Relaxed crystal structures

KCa7V8O16 (C2), relaxed in HSE06:
{"group": "C2", "cell": {"a": 11.049, "b": 12.776, "c": 6.408, "beta": 124.6}, "sites": [["K", "2a", 0, 0, 0], ["Ca", "2a", 0, 0.2523, 0], ["Ca", "2a", 0, 0.5061, 0], ["Ca", "2a", 0, 0.7564, 0], ["Ca", "4c", 0.2424, 0.128, 0.4937], ["Ca", "4c", 0.2495, 0.3803, 0.5033], ["V", "2b", 0, 0.0068, 0.5], ["V", "2b", 0, 0.2603, 0.5], ["V", "2b", 0, 0.5078, 0.5], ["V", "2b", 0, 0.7506, 0.5], ["V", "4c", 0.2471, 0.3775, 0.9981], ["V", "4c", 0.2493, 0.6282, 0.998], ["O", "4c", 0.0039, 0.6355, 0.7337], ["O", "4c", 0.0064, 0.3828, 0.7455], ["O", "4c", 0.0103, 0.8648, 0.7207], ["O", "4c", 0.0121, 0.1366, 0.733], ["O", "4c", 0.2295, 0.5037, 0.7484], ["O", "4c", 0.2389, 0.7525, 0.7505], ["O", "4c", 0.2417, 0.0034, 0.7566], ["O", "4c", 0.2438, 0.2545, 0.7589]]}

Ca7AuV8O16 (C2/m), relaxed in HSE06:
{"group": "C2/m", "cell": {"a": 11.085, "b": 12.763, "c": 6.471, "beta": 124.61}, "sites": [["Ca", "2a", 0, 0, 0], ["Ca", "4g", 0, 0.2552, 0], ["Ca", "8j", 0.2344, 0.3789, 0.9921], ["Au", "2b", 0, 0.5, 0], ["V", "2c", 0, 0, 0.5], ["V", "2d", 0, 0.5, 0.5], ["V", "4h", 0, 0.2399, 0.5], ["V", "8j", 0.2483, 0.373, 0.4998], ["O", "4i", 0.2064, 0, 0.6797], ["O", "4i", 0.2596, 0, 0.2738], ["O", "8j", 0.0015, 0.1218, 0.2731], ["O", "8j", 0.0144, 0.3488, 0.3157], ["O", "8j", 0.241, 0.2479, 0.7306]]}

Ca7CuV8O16 (C2/m), relaxed in r2SCAN+U:
{"group": "C2/m", "cell": {"a": 11.003, "b": 12.729, "c": 6.35, "beta": 125.06}, "sites": [["Ca", "2a", 0, 0, 0], ["Ca", "4g", 0, 0.2555, 0], ["Ca", "8j", 0.2452, 0.3773, 0.0025], ["Cu", "2b", 0, 0.5, 0], ["V", "2c", 0, 0, 0.5], ["V", "2d", 0, 0.5, 0.5], ["V", "4h", 0, 0.2512, 0.5], ["V", "8j", 0.2498, 0.1243, 0.4988], ["O", "4i", 0.2419, 0, 0.7184], ["O", "4i", 0.2584, 0, 0.2721], ["O", "8j", 0.0056, 0.1262, 0.2715], ["O", "8j", 0.0102, 0.3779, 0.2816], ["O", "8j", 0.2424, 0.2504, 0.7269]]}
